Relaxed surfaces of BAs (F-43m)

Miller indices refer to the conventional cell with roughly a = 4.8 Å. A slab's termination, or an adsorbate's site, needn't be the most stable one. Unless it was free, the lattice is the bulk crystal's, which may come from another functional.

A (310) slab (30 As and 30 B atoms), relaxed in r2SCAN with the first 24 atoms held:
60
Lattice="7.5639 0 0 0 9.5677 0 0 0 25.2259" pbc="T T F"
B 6.051 0 10.722
As 2.269 3.588 10.722
B 6.051 4.784 10.722
As 2.269 8.372 10.722
As 4.538 1.196 11.478
B 0.756 2.392 11.478
As 4.538 5.98 11.478
B 0.756 7.176 11.478
B 3.026 0 12.235
As 6.808 3.588 12.235
B 3.026 4.784 12.235
As 6.808 8.372 12.235
As 1.513 1.196 12.991
B 5.295 2.392 12.991
As 1.513 5.98 12.991
B 5.295 7.176 12.991
B 0 0 13.748
As 3.782 3.588 13.748
B 0 4.784 13.748
As 3.782 8.372 13.748
As 6.051 1.196 14.504
B 2.269 2.392 14.504
As 6.051 5.98 14.504
B 2.269 7.176 14.504
As 6.371 0.881 6.933
As 0.527 8.608 7.545
B 2.644 3.036 7.635
As 0.762 3.674 7.583
B 4.83 0.251 7.989
B 3.805 4.238 8.037
As 3.08 1.2 8.397
B 6.909 2.34 8.402
As 2.962 6.009 8.358
B 6.976 7.488 8.734
B 1.517 0.006 9.177
As 5.351 3.543 9.161
B 1.495 4.799 9.195
As 5.222 8.296 9.217
As 0.028 1.203 9.97
B 3.808 2.39 9.996
As 0.004 5.984 9.956
B 3.744 7.108 9.961
B 4.509 0.002 15.229
As 0.753 3.593 15.268
B 4.58 4.712 15.266
As 0.728 8.377 15.256
B 6.826 2.409 16.031
As 3.099 5.903 16.004
B 6.803 7.179 16.049
As 2.968 1.155 16.068
B 1.344 5.097 16.49
As 5.24 8.376 16.825
B 1.413 9.515 16.824
As 5.359 3.616 16.871
B 4.515 1.845 17.192
B 3.49 7.428 17.233
B 5.676 0.644 17.591
As 7.559 1.281 17.642
As 0.23 6.215 17.682
As 1.951 8.055 18.292

A (511) slab (30 As and 30 B atoms), relaxed in r2SCAN with the first 20 atoms held:
60
Lattice="6.7654 0 0 -1.6913 8.7885 0 0 0 26.9993" pbc="T T F"
As 0 7.812 11.543
As 3.383 7.812 11.543
B 1.691 4.231 11.773
B 5.074 4.231 11.773
As 1.691 2.278 12.464
As 5.074 2.278 12.464
B 1.691 7.486 12.694
B 5.074 7.486 12.694
As 1.691 5.533 13.385
As 5.074 5.533 13.385
B 0 1.953 13.615
B 3.383 1.953 13.615
As 0 0 14.305
As 3.383 0 14.305
B 0 5.208 14.535
B 3.383 5.208 14.535
As 0 3.255 15.226
As 3.383 3.255 15.226
B 0 8.463 15.456
B 3.383 8.463 15.456
As 5.085 0.738 6.892
As 1.677 0.787 6.878
B -0.84 5.223 7.605
B 0.844 5.229 7.602
As 1.661 3.35 7.858
As 5.107 3.346 7.854
B 0.015 0.174 8.002
B 3.364 0.186 7.997
As 5.115 6.845 8.665
As 1.65 6.857 8.659
B 3.384 3.239 9.012
B 0 3.194 9.106
As 3.381 1.295 9.74
As 0 1.244 9.774
B 3.381 6.519 9.822
B 0.001 6.546 9.925
As 0.001 4.569 10.648
As 3.383 4.573 10.586
B 1.697 0.967 10.883
B 5.068 0.967 10.881
As 0.009 6.538 16.1
As 3.373 6.537 16.098
B 1.691 2.886 16.389
B 5.074 2.889 16.363
As 5.075 0.925 17.115
As 1.691 0.951 17.195
B 1.692 6.16 17.214
B 5.073 6.215 17.171
As 5.073 4.292 17.84
As 1.691 4.222 17.931
B -0.048 0.792 18.369
B 3.432 0.798 18.366
B -0.044 4.28 19.071
B 3.425 4.273 19.07
As 1.698 7.198 19.076
As 5.067 7.225 19.059
B -0.016 6.016 19.423
B 3.399 6.005 19.425
As -0.404 2.255 19.945
As 3.787 2.251 19.942

A (221) slab (15 As and 15 B atoms), relaxed in r2SCAN with the first 12 atoms held:
30
Lattice="3.3827 0 0 0 10.1481 0 0 0 25.441" pbc="T T F"
B 0 1.128 10.528
As 0 5.074 10.927
B 1.691 3.946 11.325
As 1.691 7.893 11.724
B 0 6.765 12.122
As 0 0.564 12.521
B 1.691 9.584 12.92
As 1.691 3.383 13.318
B 0 2.255 13.717
As 0 6.202 14.116
B 1.691 5.074 14.514
As 1.691 9.021 14.913
As 1.691 1.127 6.791
B 0 0.377 7.635
As 0 3.936 7.841
B 1.691 2.829 8.063
As 1.691 6.792 8.404
B 0 5.669 8.926
As 0 9.523 9.363
B 1.691 8.387 9.717
As 1.691 2.26 10.129
B 0 7.904 15.277
As 0 1.68 15.716
B 1.691 0.566 16.127
As 1.691 4.474 16.625
B 0 3.436 16.655
As 0 7.29 17.387
B 1.691 6.262 17.492
B 0 9.175 18.055
As 1.691 0.131 18.225

A (211) slab (30 As and 30 B atoms), relaxed in r2SCAN with the first 24 atoms held:
60
Lattice="3.3827 0 0 0 16.5717 0 0 0 28.5275" pbc="T T F"
As 0 3.452 11.822
B 0 5.524 11.822
As 0 11.738 11.822
B 0 13.81 11.822
As 1.691 0.69 12.799
B 1.691 2.762 12.799
As 1.691 8.976 12.799
B 1.691 11.048 12.799
B 0 0 13.775
As 0 6.214 13.775
B 0 8.286 13.775
As 0 14.5 13.775
As 1.691 3.452 14.752
B 1.691 5.524 14.752
As 1.691 11.738 14.752
B 1.691 13.81 14.752
As 0 0.69 15.728
B 0 2.762 15.728
As 0 8.976 15.728
B 0 11.048 15.728
B 1.691 0 16.705
As 1.691 6.214 16.705
B 1.691 8.286 16.705
As 1.691 14.5 16.705
As 1.691 1.287 7.144
B 1.691 8.469 7.584
As 0 6.046 7.724
B 0 8.259 7.833
B 0 0.306 7.954
As 0 14.792 8.015
B 1.691 5.434 8.774
As 1.691 11.785 8.793
B 1.691 13.91 8.783
As 1.691 3.276 8.878
B 0 11.147 9.827
B 0 2.738 9.928
As 0 9.038 9.866
As 0 0.699 9.972
As 1.691 6.169 10.785
B 1.691 8.278 10.818
As 1.691 14.504 10.85
B 1.691 16.554 10.876
As 0 11.822 17.637
As 0 3.42 17.672
B 0 5.495 17.7
B 0 13.862 17.681
B 1.691 11.126 18.532
As 1.691 0.635 18.612
B 1.691 2.689 18.613
As 1.691 9.044 18.673
B 0 0.101 19.673
As 0 5.906 19.826
B 0 9.249 19.759
As 0 14.541 19.765
B 1.691 4.888 20.266
B 1.691 13.646 20.418
As 1.691 2.919 20.695
B 0 10.575 20.713
As 1.691 11.66 20.666
As 0 1.276 21.465

A (511) slab (30 As and 30 B atoms), relaxed in r2SCAN with the first 24 atoms held:
60
Lattice="6.7654 0 0 -1.6913 8.7885 0 0 0 27.6898" pbc="T T F"
As 0 7.812 11.543
As 3.383 7.812 11.543
B 1.691 4.231 11.773
B 5.074 4.231 11.773
As 1.691 2.278 12.464
As 5.074 2.278 12.464
B 1.691 7.486 12.694
B 5.074 7.486 12.694
As 1.691 5.533 13.385
As 5.074 5.533 13.385
B 0 1.953 13.615
B 3.383 1.953 13.615
As 0 0 14.305
As 3.383 0 14.305
B 0 5.208 14.535
B 3.383 5.208 14.535
As 0 3.255 15.226
As 3.383 3.255 15.226
B 0 8.463 15.456
B 3.383 8.463 15.456
As 0 6.51 16.147
As 3.383 6.51 16.147
B 1.691 2.929 16.377
B 5.074 2.929 16.377
As 5.008 0.953 6.684
B 4.197 5.256 7.623
B 2.5 5.302 7.669
As 5.056 3.386 7.826
As 1.748 3.482 7.785
B 4.161 0.019 8.311
B 5.935 0.007 8.289
As 4.992 6.844 8.684
As 1.745 6.895 8.679
B 0.025 3.267 8.959
B 3.388 3.197 9.067
As -0.036 1.307 9.7
As 3.424 1.268 9.753
B -0.005 6.556 9.821
B 3.369 6.461 9.973
As -0.003 4.58 10.567
As 3.386 4.523 10.658
B 1.686 0.95 10.83
B 5.087 0.999 10.92
As 1.675 0.958 17.069
As 5.056 0.962 17.171
B 1.724 6.185 17.226
B 5.044 6.161 17.274
As 1.71 4.282 17.927
As 5.071 4.219 17.995
B 3.286 0.666 18.308
B 0.048 0.796 18.33
As 1.636 7.365 18.964
As 5.138 7.401 19.008
B 3.346 3.862 19.141
B 0.047 4.34 19.126
B 0.014 6.09 19.479
B 3.384 6.702 19.733
As 2.954 1.952 19.94
As 0.386 2.204 19.946
As 3.466 5.102 20.818

A (111) slab (6 As and 6 B atoms), relaxed in r2SCAN with the first 4 atoms held:
12
Lattice="3.3827 0 0 -1.6913 2.9295 0 0 0 28.3803" pbc="T T F"
As 0 1.953 12.464
B 1.691 0.976 13.154
As 1.691 0.976 15.226
B 0 0 15.916
As 1.691 0.976 7.007
B 0 0 7.611
As 0 0 9.712
B 0 1.953 10.39
As 0 0 17.999
B 0 1.953 18.663
As 0 1.953 20.825
B 1.691 0.976 21.179
